Relaxed structures: Ba2LaNbO6

In Ba2LaNbO6, a fraction x of the Ba atoms was replaced by Ca. Every composition used one cell of 10 atoms with 2 of these sites, and the atoms and the lattice relaxed.

Ba2LaNbO6 (I4/m), relaxed in r2SCAN (our DFT code):
{"group": "I4/m", "cell": {"a": 6.076, "c": 8.764}, "sites": [["Ba", "4d", 0, 0.5, 0.25], ["La", "2a", 0, 0, 0], ["Nb", "2b", 0, 0, 0.5], ["O", "4e", 0, 0, 0.271], ["O", "8h", 0.1741, 0.7202, 0.5]]}

Ba2LaNbO6 (I4/m), relaxed in BEEF-vdW (VASP):
{"group": "I4/m", "cell": {"a": 6.127, "c": 8.827}, "sites": [["Ba", "4d", 0, 0.5, 0.25], ["La", "2a", 0, 0, 0], ["Nb", "2b", 0, 0, 0.5], ["O", "4e", 0, 0, 0.2707], ["O", "8h", 0.1752, 0.7209, 0.5]]}

Ba2LaNbO6 (I4/m), relaxed in r2SCAN+D3(BJ)-ATM (our DFT code):
{"group": "I4/m", "cell": {"a": 6.059, "c": 8.751}, "sites": [["Ba", "4d", 0, 0.5, 0.25], ["La", "2a", 0, 0, 0], ["Nb", "2b", 0, 0, 0.5], ["O", "4e", 0, 0, 0.2709], ["O", "8h", 0.1735, 0.7193, 0.5]]}

BaCaLaNbO6 (I-4), unstable to distortion according to a learned potential, relaxed in PBEsol (our DFT code):
{"group": "I-4", "cell": {"a": 5.86, "c": 8.656}, "sites": [["Ba", "2d", 0, 0.5, 0.75], ["Ca", "2c", 0, 0.5, 0.25], ["La", "2a", 0, 0, 0], ["Nb", "2b", 0, 0, 0.5], ["O", "4e", 0, 0, 0.2678], ["O", "8g", 0.1495, 0.6986, 0.4727]]}

BaCaLaNbO6 (I-4), unstable to distortion according to a learned potential, relaxed in BEEF-vdW (VASP):
{"group": "I-4", "cell": {"a": 5.968, "c": 8.752}, "sites": [["Ba", "2d", 0, 0.5, 0.75], ["Ca", "2c", 0, 0.5, 0.25], ["La", "2a", 0, 0, 0], ["Nb", "2b", 0, 0, 0.5], ["O", "4e", 0, 0, 0.2681], ["O", "8g", 0.1518, 0.7018, 0.4746]]}

BaCaLaNbO6 (I-4), unstable to distortion according to a learned potential, relaxed in r2SCAN+D3(BJ)-ATM (our DFT code):
{"group": "I-4", "cell": {"a": 5.888, "c": 8.69}, "sites": [["Ba", "2d", 0, 0.5, 0.75], ["Ca", "2c", 0, 0.5, 0.25], ["La", "2a", 0, 0, 0], ["Nb", "2b", 0, 0, 0.5], ["O", "4e", 0, 0, 0.2683], ["O", "8g", 0.1497, 0.7, 0.4729]]}

Ca2LaNbO6 (I4/m), unstable to distortion according to a learned potential, relaxed in r2SCAN (our DFT code):
{"group": "I4/m", "cell": {"a": 5.837, "c": 8.504}, "sites": [["Ca", "4d", 0, 0.5, 0.25], ["La", "2a", 0, 0, 0], ["Nb", "2b", 0, 0, 0.5], ["O", "4e", 0, 0, 0.2681], ["O", "8h", 0.1364, 0.6866, 0.5]]}

Ca2LaNbO6 (I4/m), unstable to distortion according to a learned potential, relaxed in BEEF-vdW (VASP):
{"group": "I4/m", "cell": {"a": 5.899, "c": 8.561}, "sites": [["Ca", "4d", 0, 0.5, 0.25], ["La", "2a", 0, 0, 0], ["Nb", "2b", 0, 0, 0.5], ["O", "4e", 0, 0, 0.268], ["O", "8h", 0.1387, 0.6883, 0.5]]}

Ca2LaNbO6 (I4/m), unstable to distortion according to a learned potential, relaxed in r2SCAN+D3(BJ)-ATM (our DFT code):
{"group": "I4/m", "cell": {"a": 5.82, "c": 8.492}, "sites": [["Ca", "4d", 0, 0.5, 0.25], ["La", "2a", 0, 0, 0], ["Nb", "2b", 0, 0, 0.5], ["O", "4e", 0, 0, 0.268], ["O", "8h", 0.1361, 0.6859, 0.5]]}
